Relaxed surfaces of Li3Ga2N3 (P63mc)

Miller indices refer to the conventional cell with roughly a = 3.3 Å, c = 16.4 Å. A slab's termination, or an adsorbate's site, needn't be the most stable one. Unless it was free, the lattice is the bulk crystal's, which may come from another functional.

A (0001) slab (4 Ga, 6 Li and 6 N atoms), relaxed in r2SCAN with the first 7 atoms held:
16
Lattice="3.287 0 0 -1.6435 2.8467 0 0 0 29.2197" pbc="T T F"
Ga 0 1.898 11.399
Li 0 0 12.95
N 0 1.898 13.322
Li 1.644 0.949 13.949
Li 0 1.898 15.271
N 1.644 0.949 16.331
Ga 0 0 17.075
Li 1.644 0.949 7.012
N 0 1.898 8.056
Ga 0 0 8.827
N 0 0 10.74
N 0 0 18.989
Ga 1.644 0.949 19.648
Li 0 0 21.229
N 1.644 0.949 21.567
Li 0 1.898 22.317

A (10-10) slab (16 Ga, 24 Li and 24 N atoms), relaxed in r2SCAN:
64
Lattice="3.287 0 0 0 16.482 0 0 0 25.4466" pbc="T T F"
Li 0 2.219 6.799
N 0 0.06 7.192
Li 1.644 10.404 7.285
Ga 0 14.771 7.524
N 1.644 2.644 7.871
Li 1.644 4.613 7.86
Ga 1.644 0.742 7.98
N 1.644 13.821 8.09
Li 0 12.4 8.248
N 0 10.432 8.311
Li 0 3.302 8.823
N 0 5.477 9.043
Ga 0 8.722 9.041
Li 1.644 10.547 9.551
Ga 1.644 6.149 9.842
N 1.644 8.146 9.824
Li 1.644 2.287 9.868
N 1.644 0.028 9.974
Ga 1.644 14.566 10.003
Li 0 4.504 10.846
Li 0 11.681 10.786
Ga 0 0.678 10.875
N 0 2.587 10.909
N 0 13.84 10.91
N 1.644 10.857 11.536
Ga 1.644 8.921 11.697
Li 1.644 3.213 11.823
N 1.644 5.578 11.813
Li 1.644 12.84 11.832
N 0 8.303 12.611
Li 0 10.467 12.598
Ga 0 6.357 12.656
N 0 0.062 12.835
Li 0 2.226 12.849
Ga 0 14.598 12.791
Li 1.644 4.599 13.614
Li 1.644 11.454 13.624
N 1.644 13.819 13.634
Ga 1.644 0.68 13.75
N 1.644 2.616 13.91
N 0 5.599 14.536
N 0 10.828 14.537
Ga 0 8.919 14.572
Li 0 12.745 14.601
Li 0 3.44 14.66
Ga 1.644 6.325 15.444
N 1.644 8.269 15.473
Li 1.644 10.528 15.578
Ga 1.644 14.39 15.605
N 1.644 16.387 15.622
Li 1.644 2.306 15.895
Ga 0 0.481 16.406
N 0 13.718 16.404
Li 0 11.543 16.624
N 0 2.191 17.136
Li 0 4.159 17.199
N 1.644 5.579 17.357
Ga 1.644 8.983 17.466
N 1.644 10.885 17.576
Li 1.644 12.854 17.586
Ga 0 6.53 17.922
Li 1.644 2.163 18.161
N 0 8.301 18.255
Li 0 10.46 18.648

A (21-30) slab (40 Ga, 60 Li and 60 N atoms), relaxed in r2SCAN:
160
Lattice="8.6967 0 0 0 16.482 0 0 0 24.8193" pbc="T T F"
Li 8.66 2.197 6.679
Li 1.628 11.332 7.145
N 0.111 16.405 7.116
Li 1.809 4.646 7.247
Li 3.474 12.656 7.162
N 1.888 2.573 7.275
Ga 1.757 0.766 7.538
N 3.599 10.742 7.507
Ga 0.272 14.611 7.464
Li 3.655 3.415 7.599
N 1.83 13.596 7.617
Li 5.57 10.222 7.653
Li 5.662 1.994 7.831
Ga 3.645 8.953 7.92
N 3.608 5.414 7.961
N 5.394 8.209 8.104
N 5.711 16.459 8.206
N 7.497 2.551 8.288
Li 7.599 4.511 8.266
Ga 7.539 0.636 8.415
Ga 5.13 6.394 8.361
Li 7.501 11.636 8.361
Ga 5.823 14.68 8.534
N 7.539 13.778 8.614
Li 0.649 3.206 8.731
N 0.528 10.772 8.7
N 0.587 5.409 8.941
Li 0.704 12.707 8.937
Ga 0.63 8.97 9.034
Li 2.567 2.276 9.14
Li 2.427 10.686 9.076
Ga 2.339 6.195 9.195
N 2.365 8.18 9.16
Ga 2.594 14.493 9.163
N 2.569 16.448 9.179
Li 4.396 11.529 9.274
N 4.419 2.542 9.406
Ga 4.418 0.633 9.5
Li 4.308 4.448 9.571
N 4.451 13.795 9.602
Li 6.239 3.193 9.701
N 6.173 10.815 9.656
Ga 6.144 8.887 9.78
N 6.155 5.581 9.87
Li 6.246 12.729 9.966
Li 8.113 2.202 10.205
Ga 8.052 6.269 10.157
N 7.994 8.231 10.208
Li 7.962 10.499 10.206
N 8.152 0.014 10.31
Ga 8.184 14.572 10.391
Ga 1.318 0.625 10.625
N 1.294 2.536 10.606
Li 1.19 4.471 10.629
Li 1.217 11.463 10.687
N 1.315 13.792 10.685
N 3.064 10.815 10.895
Li 3.123 3.176 10.975
N 3.068 5.569 11.03
Ga 3.063 8.891 10.955
Li 3.183 12.759 10.983
Li 4.949 10.484 11.21
Li 5.031 2.196 11.267
Ga 4.907 6.33 11.321
N 4.925 8.274 11.289
N 5.031 0.02 11.367
Ga 5.023 14.575 11.431
Li 6.833 4.518 11.589
Ga 6.901 0.666 11.722
N 6.874 2.585 11.698
N 6.878 13.812 11.744
Li 6.818 11.485 11.754
N 8.635 5.577 12.039
Ga 8.615 8.883 12.04
N 8.64 10.809 12.032
Li 0.015 3.157 12.064
Li 0.038 12.776 12.113
Li 1.901 2.158 12.418
Ga 1.798 6.309 12.381
N 1.792 8.254 12.368
Li 1.826 10.399 12.401
Ga 1.929 14.55 12.439
N 1.935 0.013 12.451
Li 3.689 4.535 12.706
Ga 3.809 0.641 12.779
N 3.784 2.568 12.787
Li 3.712 11.398 12.755
N 3.789 13.818 12.78
Li 5.605 3.244 13.065
N 5.545 5.571 13.075
Ga 5.523 8.907 13.097
N 5.55 10.826 13.121
Li 5.591 12.759 13.23
Ga 7.401 6.334 13.389
N 7.499 0.033 13.531
N 7.393 8.261 13.453
Ga 7.517 14.571 13.499
Li 7.475 2.243 13.609
Li 7.393 10.437 13.553
Li 0.545 4.518 13.836
Li 0.604 11.417 13.845
N 0.659 13.81 13.789
Ga 0.664 0.65 13.865
N 0.663 2.574 13.925
Li 2.51 3.222 14.133
N 2.412 5.551 14.134
Ga 2.409 8.866 14.194
N 2.433 10.777 14.213
Li 2.538 12.712 14.191
Ga 4.24 6.331 14.428
N 4.272 8.255 14.509
Li 4.462 2.258 14.613
Li 4.311 10.443 14.614
N 4.43 16.472 14.612
Ga 4.372 14.51 14.663
Li 6.178 4.488 14.854
N 6.269 13.822 14.949
Ga 6.28 0.646 15.039
Li 6.185 11.434 15.119
N 6.251 2.574 15.163
N 7.973 5.554 15.218
Li 8.115 12.689 15.248
Ga 8.006 8.874 15.319
N 8.005 10.783 15.414
Li 8.027 3.288 15.545
N 1.158 8.207 15.64
Ga 1.388 14.436 15.624
Li 1.3 2.445 15.744
Ga 1.133 6.252 15.656
Li 1.16 10.517 15.68
N 1.363 16.421 15.659
Ga 3.098 0.729 15.785
Li 3.023 4.466 15.883
N 3.14 13.65 15.878
N 3.2 2.531 16.119
Li 3.078 11.447 16.089
N 4.885 5.537 16.206
Ga 6.601 6.439 16.285
Ga 4.885 8.877 16.404
Li 4.922 3.395 16.459
N 4.927 10.792 16.532
Ga 7.294 14.635 16.458
N 6.713 8.218 16.614
Li 4.825 12.752 16.554
N 7.03 16.45 16.715
Ga 0.082 0.712 16.899
N 0.119 13.655 16.858
Li 6.762 10.235 16.989
Li 6.853 1.981 17.166
N 1.897 5.355 17.202
Li 0.073 11.656 17.221
N 0.128 2.501 17.312
Ga 1.97 9.007 17.281
Ga 3.455 6.37 17.355
N 1.839 10.814 17.544
Li 1.918 12.887 17.572
Li 2.099 3.091 17.674
Li 0.253 4.415 17.658
N 3.616 8.164 17.704
Li 3.764 10.439 18.14

A (20-21) slab (32 Ga, 48 Li and 48 N atoms), relaxed in r2SCAN with the first 54 atoms held:
128
Lattice="3.287 0 0 1.6435 33.0868 0 0 0 26.4676" pbc="T T F"
Li 1.644 26.57 10.929
N 1.644 5.143 10.984
Ga 3.287 16.732 11.032
N 3.287 18.648 11.198
Ga 1.644 8.44 11.268
Ga 1.644 30.679 11.284
N 1.644 10.356 11.434
Li 3.287 20.59 11.365
N 1.644 32.596 11.45
Li 3.287 1.694 11.638
Li 1.644 12.298 11.602
Ga 3.287 5.803 11.993
Li 3.287 27.483 11.961
N 3.287 7.719 12.159
Li 1.644 19.191 12.197
N 3.287 29.856 12.165
Li 3.287 9.904 12.347
N 1.644 21.564 12.402
Ga 1.644 0.066 12.45
N 1.644 1.982 12.616
Ga 3.287 14.013 12.702
Ga 1.644 24.861 12.687
Li 1.644 3.924 12.783
N 3.287 15.93 12.868
N 1.644 26.777 12.852
Li 1.644 28.719 13.02
Li 3.287 18.115 13.056
Li 1.644 10.817 13.379
Ga 3.287 22.224 13.411
Li 3.287 2.525 13.615
N 1.644 13.19 13.584
N 3.287 24.14 13.577
N 3.287 4.898 13.82
Li 3.287 26.325 13.765
Ga 1.644 16.487 13.868
N 1.644 18.403 14.034
Ga 3.287 8.195 14.105
Ga 3.287 30.434 14.12
Li 1.644 20.345 14.201
N 3.287 10.111 14.27
N 3.287 32.351 14.286
Li 3.287 12.053 14.438
Li 1.644 1.449 14.474
Ga 1.644 5.558 14.829
Li 1.644 27.238 14.797
N 1.644 7.475 14.995
Li 3.287 18.946 15.033
N 1.644 29.611 15.002
Li 1.644 9.659 15.183
N 3.287 21.319 15.238
Ga 1.644 32.908 15.286
N 3.287 1.737 15.452
Ga 1.644 13.768 15.538
Ga 3.287 24.616 15.523
Li 1.644 9.814 6.745
Li 3.287 18.511 7.074
N 3.287 16.364 7.342
Ga 3.287 14.545 7.521
N 3.287 9.918 7.755
Li 3.287 11.884 7.809
N 1.644 13.587 7.988
Ga 1.644 16.966 8.182
N 1.644 18.908 8.207
N 3.287 5.986 8.272
Li 1.644 1.761 8.372
Ga 3.287 8.067 8.403
Li 1.644 20.916 8.388
Li 3.287 4.031 8.672
N 3.287 32.759 8.7
Ga 3.287 30.964 8.816
Li 1.644 27.498 8.855
Li 1.644 9.914 9.045
Ga 1.644 6.03 9.281
Li 3.287 19.511 9.251
N 3.287 2.225 9.447
N 1.644 7.979 9.449
N 1.644 29.988 9.368
Ga 3.287 0.33 9.534
N 3.287 21.712 9.651
N 3.287 26.906 9.834
Ga 1.644 14.174 9.943
Ga 3.287 25.056 10.022
N 1.644 16.147 10.087
Li 3.287 28.841 10.102
Li 1.644 18.394 10.163
Li 1.644 3.03 10.5
Li 3.287 11.117 10.534
Ga 1.644 22.326 10.496
N 1.644 24.339 10.712
N 3.287 13.405 10.804
Li 3.287 3.718 15.531
N 1.644 15.735 15.749
N 3.287 26.528 15.697
Li 3.287 28.458 15.866
Li 1.644 17.934 15.997
Ga 1.644 22.02 16.165
Li 3.287 10.648 16.313
N 3.287 12.983 16.292
Li 1.644 2.397 16.361
N 1.644 23.919 16.386
Ga 3.287 16.283 16.571
N 1.644 4.532 16.667
Li 1.644 26.129 16.674
Ga 1.644 7.995 16.982
Ga 1.644 30.046 17
N 3.287 18.07 17.101
Li 3.287 20.025 17.103
N 1.644 32.074 17.14
N 1.644 9.896 17.249
Li 1.644 12 17.327
Li 3.287 1.348 17.417
Ga 3.287 5.431 17.488
N 3.287 7.233 17.705
N 3.287 29.306 17.734
Li 3.287 27.061 17.778
Ga 3.287 32.667 17.92
N 1.644 21.064 17.991
Li 1.644 18.506 18.167
Li 3.287 9.405 18.306
Ga 1.644 24.444 18.443
Li 1.644 3.376 18.516
N 1.644 1.347 18.571
Ga 3.287 21.936 18.682
N 1.644 26.334 18.704
Li 1.644 28.32 18.838
N 3.287 23.68 19.155
Li 3.287 1.378 19.666
Li 3.287 25.842 19.74
